Relaxed structures: I41/amd Sn(101) on P-1 HfZrO4(110) [baddeleyite (110)]

4 cells of Sn(101) on 2 of HfZrO4(110), with [11-1] along [1-1-1]; the film is strained by +2.9% and −4.0% in the plane and +0.9% along its normal. The learned potential PET-MAD placed the film on the substrate, for up to three pairs of terminations. DFT then relaxed up to 6 Å on each side of the interface, with the rest of the substrate held and the rest of the film rigid, and the same atoms of each slab alone.

The interface (Hf20O80Sn40Zr20), relaxed in r2SCAN+rVV10:
160
Lattice="-4.4739 7.2366 0 -6.1154 -7.2366 0 0 0 44.8" pbc="T T F"
O -3.55 -3.066 6.993
O -6.331 -2.977 7.042
O -2.73 4.171 6.993
O -5.51 4.26 7.042
O -9.131 -0.101 7.119
O -3.837 -0.101 7.119
O -6.548 0.484 7.322
O -1.253 0.484 7.322
Zr -7.509 -4.66 7.354
Zr -6.688 2.577 7.354
Hf -7.6 -1.35 7.502
Hf -2.305 -1.35 7.502
O -5.833 -4.966 8.475
O -5.013 2.271 8.475
Hf -4.865 -3.165 8.618
Hf -4.044 4.072 8.618
Zr -10.161 0.232 8.755
Zr -4.867 0.232 8.755
O -7.685 2.699 9.009
O -2.39 2.699 9.009
O -6.133 -1.46 9.076
O -5.312 5.776 9.076
O -8.758 -1.551 9.19
O -3.463 -1.551 9.19
O -8.977 0.665 10.546
O -3.683 0.665 10.546
O -6.337 0.753 10.616
O -1.042 0.752 10.616
O -4.864 -3.607 10.696
O -4.043 3.63 10.696
Zr -7.522 -1.013 10.858
Zr -2.227 -1.013 10.858
Hf -7.629 2.382 11.045
Hf -2.334 2.382 11.045
O -7.521 -3.05 11.291
O -6.7 4.187 11.291
O -5.777 -1.292 12.014
O -4.956 5.944 12.014
Hf -5.716 -6.716 12.325
Hf -4.896 0.521 12.325
Zr -5.784 -3.292 12.512
Zr -4.963 3.945 12.512
O -8.438 -0.681 12.632
O -3.143 -0.681 12.632
O -7.013 -5.076 12.728
O -6.193 2.16 12.728
O -4.365 -5.016 12.776
O -3.544 2.221 12.776
O -7.151 -2.77 14.23
O -4.505 -2.831 14.181
O -3.684 4.405 14.181
O -6.33 4.466 14.23
O -10.201 0.071 14.326
O -4.906 0.071 14.326
Zr -7.559 2.681 14.446
Zr -2.265 2.681 14.446
Hf -8.448 -1.131 14.633
Hf -3.153 -1.131 14.633
O -7.567 0.682 14.944
O -2.272 0.682 14.944
O -6.61 -4.809 15.638
O -5.79 2.428 15.638
Hf -5.729 -2.996 15.949
Hf -4.909 4.24 15.949
Zr -5.797 0.429 16.136
Zr -0.503 0.429 16.136
O -3.977 -4.197 16.256
O -3.156 3.039 16.256
O -7.026 -1.357 16.352
O -1.732 -1.357 16.352
O -9.673 -1.296 16.401
O -4.378 -1.296 16.401
O -9.812 0.889 17.805
O -4.518 0.889 17.805
O -5.74 -3.446 17.95
O -7.164 0.95 17.854
O -1.869 0.95 17.854
O -4.919 3.791 17.95
Zr -8.393 -0.835 18.07
Zr -3.098 -0.835 18.07
Hf -3.987 -4.647 18.257
Hf -3.166 2.589 18.257
O -8.401 -2.835 18.568
O -3.106 -2.835 18.568
O -6.622 -1.09 19.268
O -1.33 -1.087 19.269
Hf -6.552 -6.516 19.564
Hf -5.735 0.72 19.57
Zr -6.642 -3.098 19.747
Zr -5.821 4.135 19.738
O -9.274 -0.48 19.894
O -3.982 -0.477 19.89
O -5.208 -4.795 20.03
O -7.037 2.349 19.976
O -4.389 2.438 20.034
O -1.745 2.358 19.99
O -5.38 -2.611 21.428
O -2.729 -2.621 21.431
O -4.549 4.63 21.4
O -8.007 -2.612 21.468
O -5.728 0.33 21.588
O -0.412 0.358 21.573
Zr -3.948 -4.35 21.722
Zr -3.141 2.91 21.739
Hf -9.293 -0.929 21.945
Hf -4.016 -0.927 21.922
O -8.395 0.886 22.203
O -3.129 0.917 22.196
O -6.684 2.633 23.005
O -7.546 -4.587 23.069
Hf -6.585 -2.784 23.143
Hf -5.79 4.472 23.093
Zr -6.687 0.547 23.344
Zr -1.401 0.57 23.299
O -2.548 -1.142 23.414
O -4.891 -3.986 23.495
O -7.836 -1.171 23.512
O -4.061 3.348 23.535
O -5.266 -1.076 23.645
O -4.47 6.183 23.604
Sn -4.646 -4.978 25.444
Sn -3.658 3.187 25.648
Sn -4.677 -1.073 25.923
Sn -3.986 6.314 25.921
Sn -6.708 4.403 26.054
Sn -6.891 -3.064 26.383
Sn -2.055 0.621 26.407
Sn -6.17 1.445 26.389
Sn -8.205 -1.148 28.486
Sn -5.856 -4.591 28.699
Sn -4.106 0.863 28.661
Sn -6.263 4.46 28.843
Sn -7.561 1.718 29.094
Sn -1.205 0.087 29.355
Sn -5.413 -1.745 29.471
Sn -3.512 3.703 29.459
Sn -7.419 -4.258 31.38
Sn -3.243 -2.449 31.38
Sn -9.656 -0.639 31.38
Sn -5.48 1.17 31.38
Sn -4.604 -5.025 32.163
Sn -6.841 -1.406 32.163
Sn -2.665 0.403 32.163
Sn -4.902 4.021 32.163
Sn -4.713 -2.14 34.165
Sn -0.537 -0.331 34.165
Sn -6.95 1.479 34.165
Sn -2.774 3.288 34.165
Sn -6.084 -4.719 35.05
Sn -8.321 -1.1 35.05
Sn -4.145 0.709 35.05
Sn -6.382 4.327 35.05
Sn -6.005 -1.828 36.939
Sn -1.829 -0.019 36.939
Sn -8.242 1.791 36.939
Sn -4.066 3.6 36.939
Sn -7.413 -4.382 37.776
Sn -3.237 -2.573 37.776
Sn -9.65 -0.763 37.776
Sn -5.474 1.046 37.776

The strained slab of I41/amd Sn(101) alone (Sn40), relaxed in r2SCAN+rVV10:
40
Lattice="-4.4739 7.2366 0 -6.1154 -7.2366 0 0 0 25.6" pbc="T T F"
Sn -4.602 -4.875 6.827
Sn -6.839 -1.257 6.827
Sn -2.663 0.553 6.827
Sn -4.9 4.171 6.827
Sn -8.192 -3.794 7.73
Sn -4.016 -1.985 7.73
Sn -10.429 -0.176 7.73
Sn -6.253 1.633 7.73
Sn -5.905 -4.62 9.58
Sn -8.142 -1.002 9.58
Sn -3.966 0.807 9.58
Sn -6.203 4.425 9.58
Sn -5.353 -1.775 10.444
Sn -1.177 0.034 10.444
Sn -7.59 1.843 10.444
Sn -3.414 3.652 10.444
Sn -7.367 -4.275 12.405
Sn -3.191 -2.466 12.405
Sn -9.604 -0.657 12.405
Sn -5.428 1.153 12.405
Sn -4.553 -5.042 13.189
Sn -6.79 -1.423 13.189
Sn -2.614 0.386 13.189
Sn -4.851 4.004 13.189
Sn -4.662 -2.157 15.191
Sn -0.485 -0.348 15.191
Sn -6.898 1.461 15.191
Sn -2.722 3.271 15.191
Sn -6.033 -4.736 16.076
Sn -8.27 -1.117 16.076
Sn -4.093 0.692 16.076
Sn -6.33 4.31 16.076
Sn -5.954 -1.845 17.965
Sn -1.777 -0.036 17.965
Sn -8.191 1.773 17.965
Sn -4.014 3.583 17.965
Sn -7.362 -4.399 18.801
Sn -3.185 -2.59 18.801
Sn -9.598 -0.781 18.801
Sn -5.422 1.028 18.801
